Relaxed structures from a DFT study of CH3CH(CH3)CH3 adsorbed on Ru(10-11)

They can include metastable forms and reference structures, such as a clean host or a free molecule. Learned potentials proposed many of the starting structures, and made any amorphous part.

A slab (C4H10Ru56), relaxed in rev-vdW-DF2 with the first 28 atoms held:
70
Lattice="9.7555 0 0 -4.8777 9.4871 0 0 0 25" pbc="T T F"
Ru 3.493 0 6
Ru 8.371 1.355 6
Ru 3.493 2.711 6
Ru -1.385 4.066 6
Ru 3.493 5.421 6
Ru -1.385 6.777 6
Ru 3.493 8.132 6
Ru 0.866 0 6.343
Ru 5.743 1.355 6.343
Ru 0.866 2.711 6.343
Ru 5.744 4.066 6.343
Ru 0.866 5.421 6.343
Ru 5.744 6.777 6.343
Ru 0.866 8.132 6.343
Ru 7.241 0 8.058
Ru 2.363 1.355 8.058
Ru 7.241 2.711 8.058
Ru 2.363 4.066 8.058
Ru -2.515 5.421 8.058
Ru 2.363 6.777 8.058
Ru -2.515 8.132 8.058
Ru 4.614 0 8.401
Ru -0.264 1.355 8.401
Ru 4.614 2.711 8.401
Ru -0.264 4.066 8.401
Ru 4.614 5.421 8.401
Ru -0.264 6.777 8.401
Ru 4.614 8.132 8.401
Ru 1.225 0.009 10.153
Ru 6.104 1.365 10.153
Ru 1.227 2.72 10.154
Ru 6.105 4.074 10.154
Ru 1.23 5.43 10.159
Ru 6.104 6.785 10.153
Ru 1.225 8.141 10.153
Ru 8.355 0.004 10.487
Ru 3.475 1.362 10.49
Ru -1.395 2.715 10.486
Ru 3.475 4.072 10.489
Ru -1.396 5.428 10.486
Ru 3.474 6.782 10.49
Ru -1.4 8.14 10.486
Ru 5.012 0.009 12.149
Ru 0.132 1.358 12.146
Ru 5.02 2.719 12.144
Ru 0.126 4.074 12.143
Ru 5.023 5.426 12.141
Ru 0.131 6.789 12.147
Ru 5.013 8.136 12.148
Ru 2.344 -0.001 12.43
Ru 7.225 1.363 12.431
Ru 2.356 2.711 12.441
Ru 7.227 4.073 12.433
Ru 2.352 5.438 12.447
Ru -2.529 6.785 12.432
Ru 2.343 8.15 12.429
H 2.509 2.873 14.487
H 2.069 5.338 14.68
H 3.811 4.966 15.027
H 0.276 3.661 15.3
C 2.778 4.821 15.378
C 2.421 3.347 15.518
H 0.712 2.082 15.997
H 4.45 2.703 15.989
C 0.981 3.149 15.975
H 2.664 5.352 16.339
H 3.188 1.528 16.437
C 3.429 2.599 16.387
H 0.845 3.56 16.988
H 3.417 3.001 17.413

A slab (C4H10Ru56), relaxed in rev-vdW-DF2 with the first 28 atoms held:
70
Lattice="9.7555 0 0 -4.8777 9.4871 0 0 0 25" pbc="T T F"
Ru 3.493 0 6
Ru 8.371 1.355 6
Ru 3.493 2.711 6
Ru -1.385 4.066 6
Ru 3.493 5.421 6
Ru -1.385 6.777 6
Ru 3.493 8.132 6
Ru 0.866 0 6.343
Ru 5.743 1.355 6.343
Ru 0.866 2.711 6.343
Ru 5.744 4.066 6.343
Ru 0.866 5.421 6.343
Ru 5.744 6.777 6.343
Ru 0.866 8.132 6.343
Ru 7.241 0 8.058
Ru 2.363 1.355 8.058
Ru 7.241 2.711 8.058
Ru 2.363 4.066 8.058
Ru -2.515 5.421 8.058
Ru 2.363 6.777 8.058
Ru -2.515 8.132 8.058
Ru 4.614 0 8.401
Ru -0.264 1.355 8.401
Ru 4.614 2.711 8.401
Ru -0.264 4.066 8.401
Ru 4.614 5.421 8.401
Ru -0.264 6.777 8.401
Ru 4.614 8.132 8.401
Ru 1.224 0.009 10.154
Ru 6.104 1.364 10.153
Ru 1.229 2.72 10.159
Ru 6.105 4.075 10.154
Ru 1.227 5.43 10.154
Ru 6.104 6.785 10.153
Ru 1.225 8.14 10.153
Ru 8.355 0.004 10.487
Ru 3.475 1.361 10.49
Ru -1.396 2.716 10.487
Ru 3.475 4.071 10.489
Ru -1.396 5.429 10.486
Ru 3.475 6.782 10.489
Ru -1.4 8.14 10.487
Ru 5.013 0.009 12.149
Ru 0.132 1.358 12.146
Ru 5.021 2.718 12.142
Ru 0.127 4.074 12.143
Ru 5.021 5.426 12.143
Ru 0.132 6.788 12.147
Ru 5.013 8.136 12.148
Ru 7.226 1.362 12.431
Ru 2.35 2.71 12.444
Ru 7.227 4.074 12.433
Ru 2.356 5.435 12.44
Ru -2.53 6.784 12.432
Ru 2.343 8.148 12.429
Ru -2.534 9.485 12.43
H 2.522 5.297 14.467
H 2.113 2.842 14.74
H 3.847 3.233 15.071
H 0.306 4.525 15.339
C 2.815 3.383 15.422
C 2.452 4.859 15.516
H 4.482 5.534 15.928
C 1.016 5.067 15.983
H 0.741 6.133 15.968
C 3.467 5.646 16.338
H 2.709 2.886 16.401
H 3.219 6.718 16.352
H 0.897 4.695 17.014
H 3.474 5.284 17.38

A slab (C4H10Ru56), relaxed in rev-vdW-DF2 with the first 28 atoms held:
70
Lattice="9.7555 0 0 -4.8777 9.4871 0 0 0 25" pbc="T T F"
Ru 3.493 0 6
Ru 8.371 1.355 6
Ru 3.493 2.711 6
Ru -1.385 4.066 6
Ru 3.493 5.421 6
Ru -1.385 6.777 6
Ru 3.493 8.132 6
Ru 0.866 0 6.343
Ru 5.743 1.355 6.343
Ru 0.866 2.711 6.343
Ru 5.744 4.066 6.343
Ru 0.866 5.421 6.343
Ru 5.744 6.777 6.343
Ru 0.866 8.132 6.343
Ru 7.241 0 8.058
Ru 2.363 1.355 8.058
Ru 7.241 2.711 8.058
Ru 2.363 4.066 8.058
Ru -2.515 5.421 8.058
Ru 2.363 6.777 8.058
Ru -2.515 8.132 8.058
Ru 4.614 0 8.401
Ru -0.264 1.355 8.401
Ru 4.614 2.711 8.401
Ru -0.264 4.066 8.401
Ru 4.614 5.421 8.401
Ru -0.264 6.777 8.401
Ru 4.614 8.132 8.401
Ru 1.225 0.009 10.153
Ru 6.104 1.364 10.154
Ru 1.227 2.72 10.154
Ru 6.105 4.074 10.154
Ru 1.228 5.429 10.157
Ru 6.104 6.785 10.154
Ru 1.225 8.141 10.153
Ru 8.355 0.004 10.487
Ru 3.476 1.36 10.489
Ru -1.395 2.716 10.487
Ru 3.476 4.072 10.488
Ru -1.398 5.428 10.487
Ru 3.475 6.781 10.489
Ru -1.401 8.139 10.487
Ru 5.013 0.008 12.149
Ru 0.132 1.358 12.147
Ru 5.02 2.718 12.143
Ru 0.129 4.075 12.145
Ru 5.019 5.426 12.144
Ru 0.133 6.786 12.148
Ru 5.012 8.136 12.148
Ru 2.344 -0.001 12.429
Ru 7.225 1.362 12.432
Ru 2.357 2.714 12.441
Ru 7.226 4.073 12.433
Ru 2.347 5.436 12.437
Ru -2.531 6.784 12.432
Ru 2.344 8.145 12.431
H 2.549 2.776 14.444
H 2.211 5.187 14.986
H 3.933 4.732 15.213
C 2.521 3.097 15.539
H 0.376 3.475 15.467
C 2.91 4.568 15.588
H 4.548 2.342 15.805
H 0.805 1.804 15.908
C 1.097 2.858 16.027
H 3.275 1.14 16.134
C 3.544 2.203 16.233
H 2.857 4.949 16.622
H 1.016 3.121 17.095
H 3.591 2.445 17.307

A slab (C4H10Ru56), relaxed in rev-vdW-DF2 with the first 28 atoms held:
70
Lattice="9.7555 0 0 -4.8777 9.4871 0 0 0 25" pbc="T T F"
Ru 3.493 0 6
Ru 8.371 1.355 6
Ru 3.493 2.711 6
Ru -1.385 4.066 6
Ru 3.493 5.421 6
Ru -1.385 6.777 6
Ru 3.493 8.132 6
Ru 0.866 0 6.343
Ru 5.743 1.355 6.343
Ru 0.866 2.711 6.343
Ru 5.744 4.066 6.343
Ru 0.866 5.421 6.343
Ru 5.744 6.777 6.343
Ru 0.866 8.132 6.343
Ru 7.241 0 8.058
Ru 2.363 1.355 8.058
Ru 7.241 2.711 8.058
Ru 2.363 4.066 8.058
Ru -2.515 5.421 8.058
Ru 2.363 6.777 8.058
Ru -2.515 8.132 8.058
Ru 4.614 0 8.401
Ru -0.264 1.355 8.401
Ru 4.614 2.711 8.401
Ru -0.264 4.066 8.401
Ru 4.614 5.421 8.401
Ru -0.264 6.777 8.401
Ru 4.614 8.132 8.401
Ru 1.225 0.009 10.153
Ru 6.103 1.364 10.154
Ru 1.226 2.72 10.153
Ru 6.106 4.076 10.158
Ru 1.227 5.43 10.154
Ru 6.104 6.786 10.154
Ru 1.226 8.14 10.154
Ru 8.355 0.008 10.487
Ru 3.477 1.359 10.487
Ru 8.353 2.717 10.489
Ru 3.481 4.071 10.487
Ru -1.402 5.426 10.489
Ru 3.482 6.784 10.486
Ru -1.403 8.138 10.489
Ru 5.013 0.005 12.149
Ru 0.134 1.365 12.149
Ru 5.01 2.715 12.147
Ru 0.142 4.074 12.143
Ru 5.006 5.428 12.144
Ru 0.143 6.782 12.143
Ru 5.009 8.143 12.147
Ru 2.343 0.016 12.429
Ru 7.222 1.355 12.431
Ru 2.347 2.718 12.431
Ru 7.226 4.066 12.441
Ru 2.349 5.429 12.433
Ru -2.521 6.79 12.441
Ru 2.347 8.139 12.432
H -2.362 6.694 14.457
H 7.081 4.245 14.84
H -0.967 4.716 15.162
H 5.2 5.883 15.352
C -2.005 4.841 15.504
C -2.424 6.305 15.527
H -0.425 7.075 15.925
H 5.571 7.535 15.905
C 5.885 6.482 15.973
C -1.449 7.173 16.315
H -1.735 8.235 16.263
H -2.096 4.392 16.507
H 5.771 6.155 17.02
H -1.445 6.874 17.375

A slab (C4H10Ru56), relaxed in rev-vdW-DF2 with the first 28 atoms held:
70
Lattice="9.7555 0 0 -4.8777 9.4871 0 0 0 25" pbc="T T F"
Ru 3.493 0 6
Ru 8.371 1.355 6
Ru 3.493 2.711 6
Ru -1.385 4.066 6
Ru 3.493 5.421 6
Ru -1.385 6.777 6
Ru 3.493 8.132 6
Ru 0.866 0 6.343
Ru 5.743 1.355 6.343
Ru 0.866 2.711 6.343
Ru 5.744 4.066 6.343
Ru 0.866 5.421 6.343
Ru 5.744 6.777 6.343
Ru 0.866 8.132 6.343
Ru 7.241 0 8.058
Ru 2.363 1.355 8.058
Ru 7.241 2.711 8.058
Ru 2.363 4.066 8.058
Ru -2.515 5.421 8.058
Ru 2.363 6.777 8.058
Ru -2.515 8.132 8.058
Ru 4.614 0 8.401
Ru -0.264 1.355 8.401
Ru 4.614 2.711 8.401
Ru -0.264 4.066 8.401
Ru 4.614 5.421 8.401
Ru -0.264 6.777 8.401
Ru 4.614 8.132 8.401
Ru 1.226 0.009 10.154
Ru 6.103 1.365 10.153
Ru 1.225 2.72 10.153
Ru 6.105 4.075 10.153
Ru 1.228 5.43 10.154
Ru 6.105 6.785 10.154
Ru 1.229 8.14 10.158
Ru 8.353 0.005 10.489
Ru 3.477 1.363 10.487
Ru 8.356 2.715 10.487
Ru 3.476 4.071 10.489
Ru -1.395 5.426 10.487
Ru 3.476 6.783 10.488
Ru -1.397 8.139 10.487
Ru 5.01 0.01 12.148
Ru 0.135 1.36 12.148
Ru 5.013 2.719 12.149
Ru 0.132 4.069 12.147
Ru 5.022 5.429 12.142
Ru 0.129 6.785 12.145
Ru 5.021 8.137 12.143
Ru 2.348 0.007 12.432
Ru 7.221 1.37 12.43
Ru 2.344 2.71 12.429
Ru 7.226 4.073 12.432
Ru 2.357 5.424 12.44
Ru -2.528 6.784 12.433
Ru 2.348 8.146 12.44
H 2.627 5.522 14.441
H 2.128 7.92 14.896
H 3.891 7.609 15.096
C 2.618 5.885 15.523
H 0.449 6.093 15.53
C 2.892 7.383 15.502
H 4.708 5.301 15.723
H 1.026 4.478 16.009
C 1.238 5.556 16.079
H 3.548 4.021 16.163
C 3.737 5.104 16.204
H 2.832 7.806 16.519
H 1.179 5.85 17.14
H 3.813 5.398 17.265
